Relaxed point defects in Ag4TeSO4 (P213)

Each is one defect in a periodic cell, named by the atoms that it adds and removes. Nearby atoms may have rearranged, and its site needn't be the most stable one. Unless it was free, the lattice is the bulk crystal's, which may come from another functional.

O in place of one S atom (Ag32O33S7Te8, charge -2, atomic moments summing to 1.8 μB), loosely relaxed in r2SCAN:
80
Lattice="8.7415 8.7415 0 8.7415 0 -8.7415 0 8.7415 -8.7415" pbc="T T T"
O 11.932 11.47 -15.983
O 15.064 15.693 -15.531
O 12.808 13.349 -15.043
Ag 8.931 9.609 -14.9
O 12.064 12.193 -14.784
Ag 14.877 12.899 -13.714
Ag 7.819 6.823 -13.303
Ag 13.217 9.044 -13.186
O 13.513 11.158 -13.173
Ag 12.4 14.877 -13.103
O 6.789 9.081 -13.043
Ag 9.013 13.026 -12.978
O 8.566 10.679 -12.792
O 11.081 13.222 -12.373
Ag 10.587 8.622 -12.321
S 7.584 9.842 -12.039
Te 5.95 5.899 -11.544
Ag 12.856 12.298 -11.468
O 8.345 8.872 -11.215
O 6.72 10.68 -11.211
O 15.732 10.631 -11.091
O 10.556 6.388 -10.809
O 9.042 4.483 -10.722
Ag 4.203 7.827 -10.617
Ag 12.838 7.857 -10.625
O 8.936 13.417 -10.502
O 10.562 15.245 -10.382
Te 11.415 10.256 -10.21
S 9.788 5.503 -9.935
Ag 6.857 4.163 -9.637
Ag 6.901 12.72 -9.573
S 9.716 14.334 -9.626
Ag 14.002 10.567 -9.38
O 8.792 6.272 -9.131
O 10.685 4.789 -8.989
Ag 8.63 8.656 -8.847
Ag 5.085 10.54 -8.841
Ag 12.889 13.088 -8.793
O 8.732 15.111 -8.81
O 15.067 8.509 -8.66
O 10.53 13.497 -8.695
Ag 13.067 4.532 -8.648
O 6.268 8.343 -8.609
O 4.534 6.688 -8.456
O 13.277 6.917 -8.441
Ag 9.53 11.297 -8.436
Ag 9.779 2.686 -8.215
Ag 11.214 8.886 -7.84
S 5.495 7.495 -7.659
S 14.236 7.764 -7.675
Ag 2.59 8.99 -7.746
Te 7.17 2.778 -7.275
Te 7.103 11.393 -7.112
Ag 8.573 5.135 -6.92
O 6.388 6.647 -6.869
O 13.443 8.748 -6.889
Ag 8.122 13.932 -6.86
O 4.706 8.391 -6.77
O 4.095 4.216 -6.363
O 11.163 11.184 -6.341
Ag 8.923 9.491 -6.187
Te 10.302 7.098 -5.955
Te 1.467 7.179 -5.896
S 3.293 3.285 -5.523
Ag 6.291 4.451 -5.193
O 4.247 2.457 -4.727
O 2.498 4.106 -4.563
Ag 7.862 6.824 -4.582
Ag 13.159 8.822 -4.503
Ag 0.135 4.21 -4.344
Ag 3.572 6.317 -4.275
O 6.937 8.99 -4.167
O 8.759 10.553 -3.998
Ag 10.618 8.257 -3.477
S 7.778 9.756 -3.209
Te 5.866 5.826 -2.822
Ag 4.502 3.428 -2.492
O 8.526 8.758 -2.391
Te 2.776 1.428 -1.572
Ag 8.738 8.797 -0.057

O in place of one S atom (Ag32O33S7Te8, charge +3, atomic moments summing to 0.9 μB), loosely relaxed in r2SCAN:
80
Lattice="8.7415 8.7415 0 8.7415 0 -8.7415 0 8.7415 -8.7415" pbc="T T T"
Ag 12.972 13.035 -17.243
O 15.225 15.423 -15.495
O 14.238 12.311 -15.242
Ag 8.869 9.545 -14.939
O 10.807 11.519 -14.943
O 11.529 12.571 -14.624
Ag 14.711 13.764 -13.783
O 10.966 13.28 -13.546
Ag 7.97 6.991 -13.263
Ag 8.744 12.943 -13.186
Ag 4.506 8.802 -13.108
Ag 8.814 4.378 -13.041
O 6.88 9.018 -12.71
O 8.682 10.613 -12.724
Ag 12.294 14.833 -12.672
Ag 10.46 8.184 -12.215
O 12.657 10.723 -12.165
S 7.755 9.861 -11.848
Ag 13.727 12.459 -11.56
Te 6.052 6.136 -11.346
O 8.578 8.94 -10.98
O 6.961 10.749 -11.005
O 15.49 10.671 -11.047
O 8.939 13.258 -10.774
O 10.652 14.996 -10.826
O 9.194 4.41 -10.683
O 10.848 6.195 -10.697
Te 11.506 10.328 -10.69
Ag 3.98 7.923 -10.502
Ag 12.68 7.863 -10.274
S 9.831 14.132 -9.974
S 9.925 5.416 -9.858
Ag 6.76 13.05 -9.867
Ag 7.036 4.127 -9.566
Ag 5.194 10.427 -9.364
O 8.915 6.293 -9.211
Ag 13.884 10.454 -9.104
O 10.727 13.251 -9.141
O 8.988 14.955 -9.062
Ag 4.383 4.486 -8.764
O 10.676 4.694 -8.794
Ag 8.843 8.625 -8.684
Ag 9.523 2.561 -8.453
O 15.12 8.34 -8.531
O 6.284 8.443 -8.545
O 4.441 6.867 -8.401
O 13.389 6.663 -8.345
Ag 9.825 11.488 -8.015
Ag 11.627 9.15 -7.933
Ag 2.577 9.123 -7.839
S 14.332 7.525 -7.578
S 5.424 7.666 -7.604
Te 6.968 11.655 -7.54
Te 7.063 2.767 -7.164
Ag 8.397 5.267 -7.024
Ag 8.476 13.934 -6.985
O 6.243 6.78 -6.78
O 4.654 8.627 -6.758
O 13.545 8.43 -6.697
O 3.953 4.145 -6.404
O 11.247 10.919 -6.268
Te 10.083 7.495 -6.19
Ag 8.505 9.753 -6.204
Te 1.522 7.142 -6.049
S 3.304 3.159 -5.499
Ag 6.109 4.595 -5.264
O 4.346 2.448 -4.719
Ag 7.823 6.928 -4.686
O 2.423 3.903 -4.556
Ag 3.481 6.095 -4.38
Ag 4.414 8.708 -4.356
O 6.739 9.177 -4.252
O 8.458 10.823 -4.037
Ag 10.533 8.578 -3.701
S 7.575 9.911 -3.257
Te 5.803 6.1 -2.94
Ag 4.326 3.713 -2.531
O 8.415 8.925 -2.53
Te 2.654 1.587 -1.622
Ag 8.742 8.626 -0.162

O in place of one S atom (Ag32O33S7Te8, charge +1, atomic moments summing to 0.9 μB), loosely relaxed in r2SCAN:
80
Lattice="8.7415 8.7415 0 8.7415 0 -8.7415 0 8.7415 -8.7415" pbc="T T T"
O 15.099 15.369 -15.512
O 11.35 11.16 -15.329
O 13.076 12.64 -15.239
Ag 9.099 9.63 -14.91
O 12.037 12.029 -14.57
Ag 14.909 13.327 -14
O 10.891 14.415 -13.927
Ag 7.902 6.975 -13.453
Ag 12.998 9.026 -13.16
Ag 9.067 13.087 -13.162
Ag 8.81 4.348 -13.009
Ag 4.5 8.864 -13.047
O 6.896 9.163 -13.038
O 8.716 10.729 -12.775
Ag 12.641 14.793 -12.844
Ag 10.394 8.205 -12.204
S 7.683 9.944 -12.037
O 12.219 10.931 -11.946
Ag 13.604 12.476 -11.563
Te 6.158 6.064 -11.433
O 6.793 10.832 -11.283
O 8.368 8.989 -11.125
O 15.406 10.636 -11
O 9.113 13.313 -10.787
O 10.697 15.168 -10.785
O 10.715 6.208 -10.733
O 9.101 4.401 -10.621
Ag 12.82 7.674 -10.54
Ag 4.116 7.816 -10.531
Te 11.561 10.047 -10.331
S 9.906 14.262 -9.95
S 9.834 5.449 -9.843
Ag 6.96 4.021 -9.585
Ag 6.993 12.8 -9.631
O 8.826 6.342 -9.205
Ag 5.24 10.499 -9.086
O 10.786 13.443 -9.062
O 8.956 15.021 -9.09
Ag 13.834 10.462 -8.878
O 10.617 4.762 -8.783
Ag 12.987 4.374 -8.748
Ag 4.367 4.48 -8.715
Ag 8.717 8.707 -8.701
Ag 9.649 11.316 -8.717
Ag 9.595 2.559 -8.514
O 15.025 8.323 -8.503
O 6.344 8.419 -8.51
O 13.214 6.738 -8.314
O 4.494 6.876 -8.342
Ag 2.568 8.938 -7.971
S 14.228 7.514 -7.551
S 5.464 7.691 -7.552
Ag 11.381 8.943 -7.483
Te 7.123 2.668 -7.17
Te 7.287 11.486 -7.242
Ag 8.104 5.211 -7.102
Ag 8.608 13.895 -6.963
O 4.696 8.687 -6.759
O 6.257 6.827 -6.676
O 13.494 8.446 -6.639
O 11.24 11.259 -6.518
O 4.052 4.371 -6.302
Te 9.877 7.097 -6.014
Te 1.602 7.161 -6.013
Ag 9.211 9.926 -5.998
S 3.297 3.317 -5.571
Ag 6.278 4.346 -5.065
O 4.281 2.449 -4.863
O 2.428 3.969 -4.563
Ag 7.62 6.906 -4.522
Ag 3.644 6.232 -4.338
O 6.654 9.11 -4.15
O 8.429 10.741 -3.918
Ag 10.451 8.498 -3.65
S 7.499 9.844 -3.171
Te 5.877 5.82 -2.724
Ag 4.485 3.442 -2.614
O 8.313 8.853 -2.419
Te 2.761 1.489 -1.671
Ag 8.641 8.652 -0.058

O in place of one S atom (Ag32O33S7Te8, charge -1, atomic moments summing to 0.9 μB), loosely relaxed in r2SCAN:
80
Lattice="8.7415 8.7415 0 8.7415 0 -8.7415 0 8.7415 -8.7415" pbc="T T T"
O 11.921 11.505 -16.102
O 15.013 15.609 -15.479
O 12.83 13.352 -15.164
O 12.019 12.274 -14.977
Ag 8.979 9.659 -14.892
Ag 14.88 12.797 -13.637
Ag 7.856 6.842 -13.177
O 13.58 10.993 -13.08
O 6.852 9.102 -12.994
Ag 12.315 14.815 -12.95
Ag 8.543 13.089 -12.87
O 8.63 10.709 -12.741
O 10.675 13.311 -12.733
Ag 11.984 11.896 -12.28
Ag 10.657 8.691 -12.208
S 7.646 9.864 -11.994
Te 5.925 5.824 -11.533
O 8.419 8.904 -11.164
O 6.78 10.702 -11.164
O 15.698 10.665 -11.062
O 10.645 6.403 -10.767
O 9.106 4.514 -10.69
Ag 4.24 7.814 -10.616
Ag 12.948 7.889 -10.605
O 8.998 13.382 -10.444
O 10.597 15.237 -10.384
Te 11.614 10.305 -10.089
S 9.848 5.536 -9.897
Ag 6.962 4.203 -9.581
Ag 6.946 12.745 -9.552
S 9.792 14.316 -9.596
Ag 14.153 10.588 -9.171
O 8.849 6.321 -9.121
Ag 12.974 13.114 -8.959
O 10.714 4.81 -8.931
Ag 5.146 10.566 -8.868
Ag 13.088 4.584 -8.822
Ag 8.647 8.676 -8.8
O 6.284 8.336 -8.653
O 10.651 13.482 -8.706
O 8.826 15.075 -8.745
O 15.117 8.438 -8.6
Ag 9.712 2.624 -8.423
O 4.514 6.716 -8.44
O 13.258 6.93 -8.428
Ag 9.575 11.319 -8.444
Ag 2.567 8.931 -7.787
Ag 11.24 8.922 -7.759
S 5.492 7.535 -7.682
S 14.242 7.722 -7.633
Te 7.209 2.814 -7.202
Te 7.134 11.42 -7.102
Ag 8.616 5.15 -6.89
O 6.369 6.696 -6.86
O 13.476 8.735 -6.854
O 4.724 8.483 -6.823
Ag 8.128 13.976 -6.782
O 4.044 4.139 -6.421
O 11.089 11.144 -6.319
Ag 8.925 9.515 -6.148
Te 10.316 7.116 -5.923
Te 1.491 7.232 -5.791
S 3.258 3.24 -5.537
Ag 6.087 4.619 -5.323
O 4.207 2.401 -4.751
Ag 7.84 6.943 -4.67
O 2.49 4.085 -4.572
Ag 13.213 8.742 -4.491
Ag 4.524 8.828 -4.495
Ag 0.133 4.223 -4.296
Ag 3.528 6.223 -4.16
O 6.918 9.019 -4.127
O 8.732 10.588 -3.969
Ag 10.612 8.311 -3.473
S 7.758 9.793 -3.168
Te 5.925 5.821 -2.824
Ag 4.575 3.388 -2.578
O 8.517 8.801 -2.355
Te 2.818 1.431 -1.583
Ag 8.731 8.731 -0.021

O in place of one S atom (Ag32O33S7Te8, charge -3, atomic moments summing to 0.9 μB), loosely relaxed in r2SCAN:
80
Lattice="8.7415 8.7415 0 8.7415 0 -8.7415 0 8.7415 -8.7415" pbc="T T T"
O 11.963 11.453 -16.027
O 15.057 15.739 -15.542
O 12.865 13.341 -15.102
Ag 8.937 9.635 -14.883
O 12.126 12.182 -14.811
Ag 14.864 12.928 -13.729
Ag 7.823 6.812 -13.316
Ag 13.228 9.042 -13.203
O 13.606 11.136 -13.155
Ag 12.383 14.846 -13.072
O 6.752 9.056 -13.043
Ag 9.107 13 -12.972
O 8.518 10.663 -12.776
O 11.1 13.265 -12.424
Ag 10.588 8.696 -12.349
S 7.544 9.81 -12.033
Te 5.96 5.904 -11.551
Ag 12.87 12.359 -11.472
O 8.315 8.84 -11.219
O 6.678 10.635 -11.194
O 15.757 10.598 -11.081
O 10.519 6.394 -10.838
O 9.044 4.46 -10.735
Ag 4.217 7.827 -10.636
Ag 12.803 7.896 -10.631
O 8.908 13.485 -10.444
Te 11.396 10.333 -10.253
O 10.538 15.316 -10.253
S 9.773 5.497 -9.956
Ag 6.822 4.157 -9.651
Ag 6.905 12.674 -9.569
S 9.678 14.381 -9.547
Ag 13.991 10.572 -9.399
O 8.767 6.248 -9.152
O 10.691 4.808 -9.013
Ag 8.759 0.097 -8.788
Ag 8.617 8.632 -8.844
Ag 5.059 10.547 -8.803
Ag 12.832 13.061 -8.776
Ag 13.077 4.562 -8.681
O 15.085 8.525 -8.695
O 8.683 15.152 -8.731
O 6.259 8.319 -8.627
O 10.473 13.526 -8.614
O 4.539 6.655 -8.472
O 13.28 6.953 -8.459
Ag 9.498 11.292 -8.466
Ag 9.808 2.723 -8.155
Ag 11.216 8.907 -7.925
S 5.499 7.461 -7.676
S 14.243 7.804 -7.702
Ag 2.601 9.001 -7.721
Te 7.181 2.796 -7.284
Te 7.1 11.36 -7.078
Ag 8.629 5.137 -6.88
O 6.403 6.615 -6.897
O 13.458 8.811 -6.938
Ag 8.069 13.917 -6.856
O 4.714 8.348 -6.775
O 4.101 4.224 -6.344
O 11.161 11.202 -6.347
Ag 8.965 9.491 -6.204
Te 10.364 7.131 -5.988
Te 1.47 7.197 -5.879
S 3.292 3.287 -5.516
Ag 6.33 4.451 -5.177
O 4.236 2.444 -4.726
O 2.493 4.1 -4.552
Ag 7.933 6.787 -4.558
Ag 13.113 8.777 -4.556
Ag 8.86 12.919 -4.357
Ag 3.549 6.326 -4.247
O 6.955 8.951 -4.156
O 8.777 10.516 -3.991
Ag 10.606 8.173 -3.452
S 7.795 9.722 -3.203
Te 5.848 5.816 -2.816
Ag 4.49 3.414 -2.485
O 8.538 8.723 -2.381
Te 2.767 1.409 -1.572
